Relaxed structures from a DFT study of these cases:
- a 2-atom Pd cluster on monolayer h-BN
- a single Pd adatom on monolayer h-BN
- a 3-atom Pd cluster on monolayer h-BN
- a 4-atom Pd cluster on monolayer h-BN
- a 5-atom Pd cluster on monolayer h-BN
- a 6-atom Pd cluster on monolayer h-BN

They can include metastable forms and reference structures, such as a clean host or a free molecule. Learned potentials proposed many of the starting structures, and made any amorphous part.

A slab (B25N25Pd3, net moment 2 μB), relaxed in r2SCAN+rVV10:
53
Lattice="12.4975 0 0 6.2488 10.8232 0 0 0 18.5" pbc="T T F"
B 2.499 0 1.984
B 4.994 0 1.997
N 1.252 0.722 1.982
N 3.748 0.722 1.984
N 6.242 0.723 2.004
N 8.742 0.713 2.037
N 11.255 0.718 1.99
B 1.254 2.164 1.987
B 3.749 2.165 1.979
B 6.244 2.166 1.997
N 2.502 2.887 1.977
N 4.997 2.887 1.978
N 7.491 2.89 2.006
N 10.002 2.896 2.039
N 12.506 2.889 2.001
B 2.501 4.329 1.979
B 4.999 4.33 1.977
B 7.495 4.332 1.998
B 9.997 4.349 2.037
B 12.503 4.331 2.002
N 3.75 5.051 1.974
N 6.247 5.052 1.978
N 8.744 5.056 2.004
N 11.252 5.056 2.015
N 13.749 5.052 1.985
B 3.751 6.492 1.979
B 6.249 6.494 1.979
B 8.746 6.498 1.997
B 11.248 6.498 2.007
B 13.748 6.493 1.991
N 5 7.213 1.977
N 7.498 7.217 1.984
N 9.998 7.216 2.002
N 12.498 7.215 2
N 14.998 7.213 1.986
B 5.002 8.655 1.987
B 7.498 8.659 1.984
B 9.997 8.659 1.998
B 12.495 8.656 2.007
B 14.998 8.653 2.002
N 6.25 9.378 1.982
N 8.748 9.38 1.986
N 11.247 9.38 2.003
N 13.745 9.373 2.016
N 16.248 9.371 2.001
B 6.252 10.821 1.985
B 13.73 10.814 2.037
B 8.734 2.173 2.099
B 11.264 2.158 2.059
B 16.261 10.812 2.058
Pd 8.875 0.628 4.259
Pd 10.138 2.819 4.261
Pd 9.745 1.584 6.459

A slab (B25N25Pd3, net moment 2 μB), relaxed in r2SCAN+rVV10:
53
Lattice="12.4975 0 0 6.2488 10.8232 0 0 0 18.5" pbc="T T F"
B 0.005 -0.001 1.993
B 2.5 0 1.978
B 4.994 0.002 1.983
N 1.252 0.722 1.98
N 3.748 0.722 1.968
N 6.241 0.726 1.985
N 8.754 0.73 2.033
N 11.256 0.724 2.005
B 1.251 2.164 1.981
B 3.748 2.165 1.969
B 6.245 2.168 1.983
B 8.747 2.184 2.034
B 11.253 2.166 2.005
N 2.499 2.886 1.973
N 4.997 2.887 1.968
N 7.494 2.892 1.994
N 10.002 2.892 2.017
N 12.499 2.887 1.99
B 2.501 4.328 1.981
B 4.999 4.329 1.978
B 7.496 4.333 1.996
B 9.999 4.333 2.011
B 12.498 4.329 1.996
N 3.75 5.048 1.98
N 13.748 5.049 1.99
N 6.248 5.052 1.986
N 8.748 5.052 2.006
N 11.248 5.051 2.005
B 3.752 6.49 1.993
B 6.249 6.494 1.991
B 8.747 6.495 2.003
B 11.245 6.491 2.01
B 13.748 6.489 2.005
N 5 7.214 1.991
N 7.498 7.216 1.995
N 9.997 7.215 2.006
N 12.495 7.209 2.017
N 14.999 7.206 2.005
B 12.48 8.65 2.034
B 5.003 8.656 1.993
B 7.498 8.658 1.991
B 9.993 8.658 1.996
N 6.251 9.38 1.991
N 8.747 9.38 1.986
N 11.241 9.381 1.994
N 13.742 9.371 2.033
N 16.254 9.376 1.995
B 7.484 0.009 2.091
B 15.011 8.647 2.054
B 16.264 10.817 2.054
Pd 8.837 0.686 4.252
Pd 13.824 9.319 4.252
Pd 14.499 10.388 6.466

A slab (B25N25Pd3, net moment 2 μB), relaxed in PBEsol:
53
Lattice="12.5185 0 0 6.2592 10.8413 0 0 0 18.5311" pbc="T T F"
B 0 0 1.964
B 2.502 0.002 1.976
B 5.003 0.008 2.009
B 7.515 0.008 2.01
B 10.017 0.002 1.976
N 1.251 0.722 1.965
N 3.752 0.726 1.979
N 6.259 0.727 1.994
N 8.766 0.726 1.979
N 11.268 0.722 1.965
B 1.253 2.165 1.976
B 3.756 2.169 1.973
B 6.259 2.17 1.974
B 8.762 2.169 1.972
B 11.266 2.165 1.976
N 2.505 2.887 1.979
N 5.008 2.891 1.97
N 7.511 2.891 1.97
N 10.014 2.887 1.978
N 12.518 2.884 1.987
B 2.509 4.329 2.009
B 5.009 4.336 1.974
B 7.51 4.336 1.974
B 10.01 4.329 2.008
B 12.518 4.323 2.038
N 3.759 5.057 1.993
N 6.259 5.059 1.97
N 8.759 5.057 1.993
B 3.765 6.504 2.008
B 6.259 6.504 1.973
B 8.754 6.504 2.01
N 5.012 7.229 1.979
N 7.507 7.229 1.98
N 12.518 7.228 1.974
B 5.011 8.674 1.976
B 7.508 8.674 1.977
B 10.003 8.68 2.04
B 15.034 8.68 2.039
N 6.259 9.397 1.965
N 8.756 9.4 1.989
N 16.28 9.4 1.988
N 11.262 5.042 2.053
N 13.774 5.042 2.057
B 11.264 6.503 2.134
B 13.774 6.503 2.133
N 9.997 7.233 2.058
N 15.04 7.233 2.055
B 12.518 8.677 2.135
N 11.253 9.408 2.056
N 13.784 9.408 2.058
Pd 11.238 6.506 4.337
Pd 13.781 6.485 4.337
Pd 12.527 8.698 4.337

A slab (B25N25Pd3, net moment 2 μB), relaxed in rev-vdW-DF2:
53
Lattice="12.5465 0 0 6.2732 10.8656 0 0 0 18.5725" pbc="T T F"
B 0 0 1.981
B 2.507 0.002 1.988
B 5.015 0.007 2.009
B 7.532 0.007 2.01
B 10.039 0.002 1.987
N 1.254 0.724 1.981
N 3.761 0.727 1.99
N 6.273 0.727 2.001
N 8.785 0.727 1.99
N 11.293 0.724 1.981
B 1.255 2.17 1.987
B 3.765 2.174 1.988
B 6.273 2.174 1.992
B 8.782 2.174 1.987
B 11.291 2.17 1.986
N 2.51 2.894 1.99
N 5.019 2.897 1.99
N 7.528 2.897 1.99
N 10.036 2.894 1.988
N 12.546 2.891 1.992
B 2.514 4.34 2.009
B 5.02 4.346 1.992
B 7.527 4.345 1.992
B 10.032 4.34 2.008
B 12.546 4.335 2.027
N 3.767 5.069 2.001
N 6.273 5.07 1.991
N 8.779 5.069 2.001
N 11.288 5.055 2.039
N 13.805 5.055 2.041
B 3.772 6.519 2.009
B 6.273 6.519 1.988
B 8.774 6.519 2.01
N 5.022 7.245 1.99
N 7.524 7.245 1.991
N 10.023 7.248 2.043
N 12.547 7.243 1.98
N 15.071 7.249 2.04
B 5.021 8.693 1.987
B 7.525 8.693 1.988
B 10.027 8.698 2.029
B 15.066 8.698 2.028
N 6.273 9.418 1.982
N 8.777 9.42 1.994
N 11.28 9.427 2.041
N 13.813 9.427 2.042
N 16.316 9.42 1.993
B 11.289 6.517 2.115
B 13.805 6.517 2.114
B 12.546 8.696 2.115
Pd 11.249 6.509 4.396
Pd 13.831 6.49 4.396
Pd 12.556 8.736 4.396

A slab (B25N25Pd3), relaxed in PBEsol:
53
Lattice="12.5185 0 0 6.2592 10.8413 0 0 0 18.5311" pbc="T T F"
B 0.006 -0.001 1.996
B 2.504 -0.001 1.978
B 5.001 0.003 1.989
N 1.255 0.723 1.979
N 3.753 0.724 1.971
N 6.251 0.728 1.994
N 8.765 0.734 2.017
N 11.276 0.726 2.019
B 1.254 2.167 1.983
B 3.755 2.169 1.971
B 6.254 2.172 1.99
B 8.761 2.19 2.037
B 11.274 2.169 2.016
N 2.504 2.891 1.974
N 5.006 2.893 1.972
N 7.506 2.897 2.006
N 10.019 2.896 2.033
N 12.521 2.892 1.994
B 2.506 4.335 1.982
B 5.008 4.337 1.979
B 7.509 4.342 2.004
B 10.016 4.341 2.024
B 12.519 4.336 2.003
N 3.756 5.057 1.979
N 6.259 5.061 1.987
N 8.763 5.06 2.014
N 11.267 5.059 2.018
N 13.771 5.057 1.994
B 3.759 6.5 1.995
B 6.259 6.506 1.987
B 8.762 6.505 2.006
B 11.263 6.502 2.023
B 13.772 6.498 2.015
N 5.009 7.225 1.983
N 7.512 7.227 1.99
N 10.014 7.228 2.012
N 12.516 7.221 2.03
N 15.024 7.217 2.018
B 5.013 8.67 1.984
B 7.51 8.673 1.987
B 10.009 8.673 2.002
B 12.498 8.664 2.035
N 6.263 9.396 1.984
N 8.761 9.396 1.986
N 11.259 9.397 2.004
N 13.762 9.388 2.016
N 16.285 9.39 1.986
B 7.495 0.009 2.075
B 15.039 8.662 2.073
B 16.291 10.832 2.074
Pd 8.959 0.569 4.206
Pd 14.002 9.301 4.205
Pd 14.86 10.211 6.339

A slab (B25N25Pd3), relaxed in rev-vdW-DF2:
53
Lattice="12.5465 0 0 6.2732 10.8656 0 0 0 18.5725" pbc="T T F"
B 2.509 -0.001 1.988
B 5.013 0.002 1.989
N 1.257 0.725 1.989
N 3.762 0.725 1.977
N 6.266 0.729 1.983
N 8.786 0.732 2.04
N 11.299 0.726 2.009
B 1.256 2.173 1.993
B 3.764 2.173 1.979
B 6.269 2.177 1.989
B 8.781 2.192 2.036
B 11.297 2.174 2.015
N 2.51 2.897 1.984
N 5.017 2.898 1.977
N 7.525 2.903 2.003
N 10.04 2.902 2.031
N 12.548 2.898 2.003
B 2.51 4.345 1.993
B 5.019 4.346 1.988
B 12.547 4.346 2.011
B 7.526 4.351 2.009
B 10.038 4.35 2.027
N 3.764 5.068 1.989
N 6.273 5.072 1.996
N 8.783 5.071 2.022
N 11.292 5.07 2.023
N 13.801 5.069 2.003
B 3.767 6.515 1.998
B 6.273 6.52 2
B 8.781 6.52 2.018
B 11.289 6.517 2.027
B 13.802 6.515 2.015
N 5.019 7.242 1.993
N 7.528 7.243 2.005
N 10.037 7.243 2.022
N 12.544 7.239 2.031
N 15.058 7.236 2.009
B 5.023 8.69 1.991
B 7.527 8.692 2
B 10.032 8.692 2.009
B 12.529 8.684 2.036
N 6.275 9.417 1.993
N 8.781 9.416 1.996
N 11.286 9.417 2.003
N 13.796 9.41 2.04
N 16.317 9.413 1.985
B 6.279 10.864 1.998
B 7.512 0.009 2.078
B 15.071 8.682 2.051
B 16.327 10.858 2.05
Pd 8.894 0.631 4.309
Pd 13.938 9.366 4.308
Pd 14.664 10.366 6.476

A slab (B25N25Pd4, net moment 2 μB), relaxed in r2SCAN+rVV10:
54
Lattice="12.4975 0 0 6.2488 10.8232 0 0 0 18.5" pbc="T T F"
B 3.743 2.162 1.919
B 8.756 2.162 1.942
N 2.494 2.886 1.92
N 4.986 2.881 1.863
N 7.513 2.881 1.89
N 10.004 2.886 1.94
B 14.99 4.33 1.943
N 6.249 5.053 1.863
B 0 0.001 2.004
B 2.498 0 2.001
B 10 0 2.008
N 1.249 0.721 1.979
N 3.746 0.718 1.98
N 8.751 0.718 1.994
N 11.248 0.721 1.985
B 6.247 2.174 2.046
B 11.25 2.164 1.96
B 13.746 2.164 1.95
N 12.498 2.886 1.954
B 4.995 4.328 1.958
B 7.502 4.33 1.975
B 10.005 4.33 1.959
B 12.498 4.329 1.964
N 3.736 5.056 1.956
N 8.762 5.057 1.975
N 11.252 5.052 1.977
N 13.744 5.052 1.97
B 8.757 6.498 2.029
B 11.25 6.494 2.015
B 13.745 6.494 2.01
B 16.239 6.497 2.015
N 10.003 7.218 2.034
N 12.498 7.216 2.035
N 14.992 7.217 2.026
B 14.998 8.658 2.05
N 6.249 9.382 2.044
N 8.75 9.382 2.044
N 16.245 9.382 2.043
N 6.248 0.708 2.098
B 6.248 6.488 2.073
N 4.989 7.223 2.053
N 7.508 7.223 2.066
B 7.501 8.664 2.056
B 9.998 8.658 2.051
B 12.498 8.656 2.065
B 17.494 8.663 2.05
N 11.247 9.376 2.068
N 13.748 9.376 2.071
B 11.237 10.815 2.06
B 13.757 10.815 2.067
Pd 6.231 1.731 4.225
Pd 6.286 6.313 4.331
Pd 7.533 4.038 4.354
Pd 4.986 4.069 4.363

A slab (B25N25Pd4, net moment 2 μB), relaxed in r2SCAN+rVV10:
54
Lattice="12.4975 0 0 6.2488 10.8232 0 0 0 18.5" pbc="T T F"
N 2.501 2.887 1.842
B 9.995 -0.001 1.948
N 1.237 0.714 1.858
N 3.764 0.716 1.882
N 11.241 0.721 1.913
B 11.239 2.165 1.938
N 12.483 2.892 1.945
B 18.739 10.82 1.914
B 2.499 0.008 2.043
B 7.5 -0.001 1.972
N 6.254 0.721 1.954
N 8.748 0.722 1.96
B 3.753 2.164 1.955
B 6.256 2.165 1.968
B 8.748 2.164 1.97
B 13.744 2.163 1.951
N 5.012 2.892 1.973
N 7.502 2.888 1.983
N 9.994 2.888 1.973
B 5.008 4.335 1.999
B 7.501 4.33 2.011
B 9.994 4.329 2.02
B 12.485 4.331 2.037
N 3.761 5.059 2.012
N 6.255 5.054 2.012
N 8.748 5.052 2.039
N 11.242 5.053 2.049
B 3.753 6.497 2.026
B 6.249 6.494 2.029
N 5.001 7.217 2.016
N 14.998 7.217 2.042
B 4.998 8.659 1.987
B 12.498 8.659 2.032
B 14.997 8.659 2.007
N 6.247 9.377 1.973
N 11.25 9.377 2.016
N 13.748 9.38 2.001
N 16.246 9.379 1.972
B 11.254 10.821 1.952
B 2.507 4.32 2.064
N 13.738 5.058 2.091
B 8.748 6.492 2.068
B 11.247 6.494 2.073
B 13.745 6.503 2.077
N 7.498 7.213 2.06
N 9.998 7.212 2.085
N 12.496 7.217 2.073
B 7.49 8.652 2.054
B 10.005 8.652 2.078
N 8.748 9.368 2.102
Pd 8.792 10.56 4.248
Pd 13.607 1.937 4.321
Pd 14.652 4.303 4.286
Pd 3.65 2.15 4.362

A slab (B25N25Pd4, net moment 2 μB), relaxed in r2SCAN+rVV10:
54
Lattice="12.4975 0 0 6.2488 10.8232 0 0 0 18.5" pbc="T T F"
N 11.248 0.722 1.62
B 10.004 0.018 1.875
N 8.736 0.723 1.861
B 11.26 2.15 1.875
N 12.505 2.896 1.862
N 6.254 9.369 1.863
B 18.728 10.82 1.876
B 4.998 -0.001 2.045
B 7.495 0.002 1.963
N 1.246 0.723 2.011
N 6.245 0.722 2.015
B 6.245 2.164 2.031
B 8.736 2.157 1.972
B 13.748 2.179 1.973
N 2.502 2.89 2.025
N 7.494 2.886 2.025
N 9.998 2.882 2.009
B 2.501 4.333 2.032
B 10 4.335 2.04
B 12.501 4.331 1.964
N 11.249 5.052 2.012
N 13.749 5.054 2.015
B 6.251 6.491 2.032
B 8.749 6.493 2.045
B 11.248 6.495 2.04
B 13.747 6.495 2.045
N 5.001 7.212 2.025
N 7.5 7.212 2.016
N 9.999 7.215 2.046
N 12.498 7.216 2.046
B 5.012 8.651 1.973
B 7.499 8.655 1.965
B 9.998 8.657 2.04
B 12.496 8.659 2.04
B 14.99 8.657 2.04
N 8.749 9.379 2.013
N 11.247 9.38 2.046
N 13.746 9.38 2.012
N 16.25 9.382 2.01
B 8.753 10.818 2.04
N 3.747 0.722 2.06
B 3.748 2.166 2.052
N 4.997 2.886 2.056
B 4.999 4.329 2.058
B 7.498 4.328 2.052
N 6.25 5.049 2.056
N 8.749 5.049 2.06
N 3.75 5.052 2.056
B 3.751 6.494 2.052
N 14.998 7.217 2.06
Pd 12.792 0.684 4.193
Pd 10.504 2.078 4.192
Pd 16.689 10.223 4.191
Pd 11.244 0.72 6.19

A slab (B25N25Pd4, net moment 2 μB), relaxed in PBEsol:
54
Lattice="12.5185 0 0 6.2592 10.8413 0 0 0 18.5311" pbc="T T F"
B 3.747 2.164 1.942
B 8.772 2.164 1.944
B 11.269 2.167 1.925
B 13.768 2.167 1.926
N 2.497 2.89 1.918
N 4.992 2.884 1.917
N 7.527 2.884 1.923
N 10.022 2.89 1.916
N 12.518 2.891 1.918
B 10.024 4.337 1.944
B 12.519 4.336 1.934
B 15.014 4.337 1.949
N 6.259 5.064 1.894
N 11.271 5.061 1.949
B 0 0.001 1.977
B 2.501 0 1.992
B 10.017 0 1.99
N 1.251 0.722 1.954
N 3.751 0.718 1.991
N 8.767 0.718 1.992
N 11.268 0.722 1.953
B 5.003 4.337 2.027
B 7.516 4.338 2.023
N 3.739 5.066 1.995
N 8.78 5.066 1.986
N 13.766 5.061 1.951
B 8.774 6.509 2.037
B 11.27 6.505 1.997
B 13.768 6.505 1.997
B 16.264 6.509 2.036
N 10.021 7.23 2.025
N 12.518 7.228 2.02
N 15.017 7.23 2.024
B 10.014 8.673 2.047
B 15.023 8.673 2.045
B 17.523 8.679 2.05
N 6.259 9.399 2.03
N 8.764 9.398 2.037
N 16.272 9.398 2.033
N 6.259 0.705 2.146
B 6.258 2.177 2.107
B 6.258 6.502 2.103
N 4.996 7.237 2.078
N 7.522 7.237 2.086
B 7.513 8.68 2.055
B 12.518 8.67 2.064
N 11.266 9.391 2.075
N 13.771 9.391 2.074
B 11.254 10.832 2.086
B 13.782 10.832 2.087
Pd 6.246 1.708 4.229
Pd 5.007 4.038 4.316
Pd 7.54 4.006 4.305
Pd 6.304 6.271 4.307

A slab (B25N25Pd4, net moment 2 μB), relaxed in rev-vdW-DF2:
54
Lattice="12.5465 0 0 6.2732 10.8656 0 0 0 18.5725" pbc="T T F"
B 3.756 2.171 1.941
B 8.791 2.17 1.949
N 2.504 2.897 1.935
N 5.005 2.894 1.907
N 7.542 2.893 1.921
N 10.043 2.897 1.94
N 6.272 5.071 1.911
B 0 0.001 2.007
B 2.507 0.001 2.006
B 10.04 0 2.006
N 1.254 0.724 1.985
N 3.761 0.721 1.993
N 8.786 0.721 1.996
N 11.293 0.724 1.985
B 11.294 2.172 1.958
B 13.799 2.173 1.956
N 12.547 2.898 1.953
B 5.012 4.346 1.992
B 7.533 4.346 2.005
B 10.044 4.347 1.957
B 12.547 4.346 1.96
B 15.05 4.347 1.954
N 3.753 5.076 1.976
N 8.795 5.076 1.982
N 11.296 5.072 1.97
N 13.798 5.072 1.968
B 8.791 6.523 2.031
B 11.294 6.519 2.007
B 13.799 6.519 2.005
B 16.302 6.523 2.026
N 10.042 7.246 2.028
N 12.547 7.244 2.025
N 15.051 7.246 2.025
B 10.036 8.692 2.048
B 15.057 8.692 2.046
N 6.273 9.419 2.049
N 8.784 9.419 2.045
N 16.309 9.419 2.042
N 6.273 0.711 2.126
B 6.272 2.184 2.079
B 6.272 6.514 2.097
N 5.01 7.251 2.07
N 7.536 7.251 2.075
B 7.53 8.698 2.06
B 12.546 8.69 2.059
B 17.563 8.697 2.058
N 11.291 9.413 2.066
N 13.802 9.413 2.067
B 11.28 10.857 2.072
B 13.812 10.857 2.075
Pd 6.275 1.712 4.263
Pd 7.592 4.015 4.448
Pd 6.332 6.296 4.384
Pd 5.023 4.042 4.51

A slab (B25N25Pd4, net moment 2 μB), relaxed in PBEsol:
54
Lattice="12.5185 0 0 6.2592 10.8413 0 0 0 18.5311" pbc="T T F"
N 11.267 0.723 1.61
B 10.024 0.022 1.908
N 8.747 0.724 1.878
B 11.281 2.149 1.907
N 12.527 2.904 1.877
N 6.266 9.382 1.878
B 18.754 10.838 1.907
B 5.006 -0.001 2.036
B 7.506 0.002 1.964
N 1.25 0.725 2.033
N 6.255 0.723 2.01
B 6.255 2.167 2.033
B 8.748 2.16 1.997
B 13.771 2.186 1.997
N 2.507 2.896 2.036
N 7.505 2.891 2.035
N 10.014 2.889 2.033
B 2.505 4.341 2.033
B 10.018 4.346 2.047
B 12.522 4.34 1.963
N 11.268 5.062 2.005
N 13.773 5.063 2.01
B 6.262 6.501 2.033
B 8.764 6.504 2.035
B 11.268 6.506 2.023
B 13.77 6.506 2.035
N 5.01 7.222 2.036
N 7.513 7.223 2.01
N 10.016 7.227 2.028
N 12.519 7.229 2.028
B 5.022 8.664 1.998
B 7.512 8.668 1.964
B 10.016 8.672 2.024
B 12.517 8.673 2.024
B 15.013 8.671 2.049
N 8.765 9.393 2.006
N 11.265 9.396 2.029
N 13.768 9.396 2.006
N 16.277 9.396 2.035
B 8.77 10.834 2.048
N 3.754 0.723 2.059
B 3.755 2.17 2.055
N 5.005 2.891 2.055
B 5.007 4.337 2.058
B 7.51 4.335 2.055
N 3.757 5.061 2.055
N 6.26 5.057 2.055
N 8.764 5.058 2.059
B 3.757 6.505 2.055
N 15.023 7.229 2.059
Pd 12.806 0.695 4.104
Pd 10.523 2.071 4.104
Pd 16.732 10.248 4.105
Pd 11.268 0.726 6.098

A slab (B25N25Pd4, net moment 2 μB), relaxed in rev-vdW-DF2:
54
Lattice="12.5465 0 0 6.2732 10.8656 0 0 0 18.5725" pbc="T T F"
N 11.292 0.724 1.644
B 10.043 0.018 1.9
N 8.77 0.726 1.877
B 11.304 2.159 1.9
N 12.554 2.908 1.878
N 6.279 9.405 1.878
B 18.801 10.862 1.9
B 5.018 -0.001 2.047
B 7.524 0.002 1.969
N 1.252 0.726 2.031
N 6.269 0.724 2.018
B 6.269 2.172 2.036
B 8.769 2.166 1.988
B 13.801 2.189 1.989
N 2.512 2.902 2.032
N 7.523 2.897 2.032
N 10.037 2.894 2.03
B 12.55 4.349 1.97
B 2.511 4.35 2.036
B 10.04 4.354 2.05
N 11.293 5.072 2.015
N 13.803 5.074 2.018
B 6.276 6.516 2.036
B 8.784 6.519 2.047
B 11.293 6.52 2.039
B 13.801 6.52 2.047
N 5.021 7.239 2.032
N 7.53 7.24 2.018
N 10.038 7.243 2.045
N 12.547 7.245 2.045
B 5.032 8.684 1.989
B 7.528 8.688 1.97
B 10.038 8.691 2.039
B 12.545 8.693 2.039
B 15.048 8.691 2.049
N 8.784 9.415 2.015
N 11.291 9.417 2.045
N 13.799 9.417 2.014
N 16.314 9.418 2.03
B 8.788 10.86 2.05
N 3.762 0.724 2.064
B 3.763 2.175 2.057
N 5.016 2.898 2.059
B 5.019 4.346 2.062
B 7.527 4.345 2.057
N 3.765 5.072 2.059
N 6.274 5.069 2.059
N 8.783 5.069 2.064
B 3.765 6.519 2.057
N 15.057 7.245 2.064
Pd 12.852 0.68 4.2
Pd 10.549 2.099 4.199
Pd 16.745 10.26 4.199
Pd 11.29 0.725 6.209

A slab (B25N25Pd5, net moment 2 μB), relaxed in r2SCAN+rVV10:
55
Lattice="12.4975 0 0 6.2488 10.8232 0 0 0 18.5" pbc="T T F"
N 8.75 0.719 1.608
B 8.736 2.152 1.831
N 7.49 2.897 1.797
B 13.764 10.822 1.846
B 9.987 0.017 1.926
N 11.259 0.724 1.908
B 6.249 2.18 1.93
B 7.496 4.329 1.942
N 13.742 9.37 1.879
B 0.003 0.002 2
B 2.501 0 2.048
N 1.253 0.722 2.03
N 3.751 0.722 2.044
N 6.249 0.723 1.952
B 1.255 2.164 2.033
B 3.751 2.166 2.04
B 11.263 2.161 1.962
N 4.997 2.89 2.004
N 9.999 2.885 1.96
N 12.504 2.888 2.012
B 4.998 4.332 2.035
B 9.996 4.338 2.011
B 12.499 4.329 2.039
N 11.248 5.05 2.04
N 6.248 5.052 2.028
N 8.747 5.052 1.991
B 8.747 6.494 2.038
B 11.247 6.494 2.037
B 13.745 6.491 2.044
N 9.997 7.214 2.041
N 12.496 7.213 2.018
B 9.997 8.657 2.036
B 12.496 8.654 1.964
B 14.985 8.65 2.007
N 11.246 9.377 1.996
N 16.244 9.378 2.046
B 11.242 10.818 2.012
N 2.502 2.887 2.055
B 2.5 4.329 2.064
N 13.747 5.049 2.058
N 3.749 5.052 2.073
B 3.748 6.493 2.082
B 6.25 6.494 2.069
N 4.999 7.215 2.097
N 7.498 7.216 2.063
N 14.995 7.211 2.056
B 5.006 8.656 2.08
B 7.5 8.659 2.062
N 6.25 9.381 2.051
N 8.749 9.38 2.053
Pd 7.114 0.637 4.141
Pd 9.55 2.127 4.121
Pd 15.767 10.274 4.163
Pd 7.371 2.992 5.235
Pd 8.633 0.913 6.164

A slab (B25N25Pd5, net moment 2 μB), relaxed in r2SCAN+rVV10:
55
Lattice="12.4975 0 0 6.2488 10.8232 0 0 0 18.5" pbc="T T F"
N 6.25 0.722 1.611
B 5.003 0.017 1.84
N 3.736 0.723 1.814
B 2.498 0.002 1.947
B 7.479 0.001 1.919
B 3.736 2.157 1.945
B 6.258 2.15 1.853
N 7.504 2.896 1.878
N 13.751 9.368 1.904
N 1.248 0.722 2.023
N 8.75 0.725 2.024
B 8.75 2.179 1.999
B 13.745 2.164 2.034
N 2.496 2.886 2.012
N 4.998 2.885 1.97
N 10.001 2.89 2.046
B 2.499 4.328 2.045
B 5 4.337 2.02
B 7.501 4.333 1.965
B 9.999 4.332 2.041
N 3.75 5.05 2.048
N 6.25 5.054 2.001
N 8.75 5.053 2.018
B 3.75 6.493 2.048
B 6.25 6.496 2.037
B 8.748 6.495 2.04
B 11.248 6.492 2.043
B 13.749 6.49 2.035
N 7.499 7.217 2.043
N 9.999 7.216 2.046
N 12.499 7.209 2.016
N 14.998 7.212 2.029
B 12.508 8.647 1.967
B 7.498 8.659 2.038
B 9.99 8.656 2.018
B 14.998 8.655 1.994
N 8.747 9.381 1.996
N 11.25 9.38 1.972
N 16.247 9.378 2.038
B 0 0 2.06
N 11.248 0.722 2.082
B 11.248 2.166 2.071
N 12.497 2.886 2.067
B 12.498 4.329 2.062
N 13.748 5.048 2.057
N 11.249 5.051 2.057
N 4.999 7.215 2.051
B 4.999 8.658 2.054
N 6.248 9.38 2.057
B 16.253 10.819 2.064
Pd 7.781 0.683 4.144
Pd 11.717 10.145 4.138
Pd 5.546 2.168 4.157
Pd 3.657 0.774 5.295
Pd 6.104 0.719 6.172

A slab (B25N25Pd5, net moment 2 μB), relaxed in r2SCAN+rVV10:
55
Lattice="12.4975 0 0 6.2488 10.8232 0 0 0 18.5" pbc="T T F"
N 11.249 0.722 1.944
B 11.25 2.164 1.927
N 10.006 2.887 1.933
N 12.497 2.886 1.919
B 10.003 4.332 1.937
B 12.493 4.328 1.91
N 11.249 5.053 1.907
N 13.738 5.053 1.921
B 11.246 6.494 1.927
B 13.74 6.496 1.938
N 12.495 7.216 1.932
B 0 0.001 1.964
B 10.002 -0.001 1.966
N 1.249 0.721 1.972
N 8.752 0.718 1.995
B 8.764 2.16 2.005
B 13.742 2.162 1.955
N 2.491 2.882 1.985
B 14.978 4.323 1.991
N 3.735 5.055 2.017
N 6.248 5.056 1.985
N 8.762 5.061 1.978
B 8.753 6.501 1.984
B 16.245 6.515 2.05
N 5 7.231 2.007
N 7.506 7.223 2.02
N 10.001 7.218 1.952
N 14.987 7.223 1.969
B 7.5 8.661 2.001
B 9.996 8.657 1.985
B 12.496 8.655 1.977
B 14.997 8.662 1.974
B 17.498 8.666 1.988
N 6.251 9.384 1.985
N 8.749 9.381 1.996
N 11.246 9.373 2.008
N 13.746 9.374 1.988
N 16.246 9.382 1.973
B 8.745 10.821 2.005
B 13.757 10.809 2.044
N 3.746 0.716 2.052
N 6.25 0.692 2.126
B 3.733 2.155 2.071
N 4.986 2.88 2.129
N 7.518 2.882 2.072
B 5.005 4.335 2.116
B 7.506 4.342 2.1
B 6.25 6.501 2.077
B 11.239 10.809 2.076
B 6.263 2.151 2.268
Pd 3.44 5.609 4.23
Pd 6.484 1.48 4.349
Pd 7.649 3.824 4.322
Pd 4.908 3.519 4.368
Pd 6.107 5.963 4.542

A slab (B25N25Pd5, net moment 2 μB), relaxed in r2SCAN+rVV10:
55
Lattice="12.4975 0 0 6.2488 10.8232 0 0 0 18.5" pbc="T T F"
N 4.998 2.889 1.686
N 2.484 2.89 1.835
N 1.244 0.72 1.943
B 3.753 2.182 1.902
B 13.74 2.166 1.902
N 7.512 2.893 1.901
N 12.494 2.887 1.937
B 5.01 4.317 1.9
B 7.505 4.336 1.913
N 6.255 5.053 1.904
N 3.743 0.715 1.984
N 8.752 0.721 2.016
N 11.247 0.72 1.985
B 6.24 2.186 1.954
B 8.754 2.167 1.959
B 11.247 2.164 1.961
N 10.002 2.888 1.958
B 10 4.331 1.969
B 12.494 4.33 1.978
B 14.982 4.325 1.961
N 3.749 5.047 2.028
N 8.754 5.055 1.959
N 11.248 5.053 2
N 13.742 5.054 2.004
B 6.25 6.49 1.996
B 8.75 6.495 2.005
B 11.248 6.494 2.046
N 7.499 7.214 2.017
N 9.999 7.216 2.046
B 7.496 8.655 2.032
N 6.248 9.378 2.028
N 8.746 9.376 2.039
B 8.735 10.815 1.998
B 16.248 10.822 2.029
B 18.743 10.821 1.988
N 6.254 0.72 2.062
B 3.751 6.499 2.082
B 13.746 6.494 2.073
N 5.001 7.213 2.056
N 12.498 7.216 2.088
N 14.998 7.214 2.105
B 5 8.656 2.059
B 9.997 8.656 2.065
B 12.5 8.657 2.109
B 14.999 8.658 2.104
N 11.248 9.376 2.098
N 13.749 9.379 2.113
N 16.248 9.379 2.076
B 11.25 10.814 2.079
B 13.756 10.82 2.074
Pd 3.799 1.457 4.157
Pd 6.283 1.988 4.185
Pd 3.929 4.156 4.213
Pd 6.183 4.181 5.488
Pd 4.305 2.729 6.311
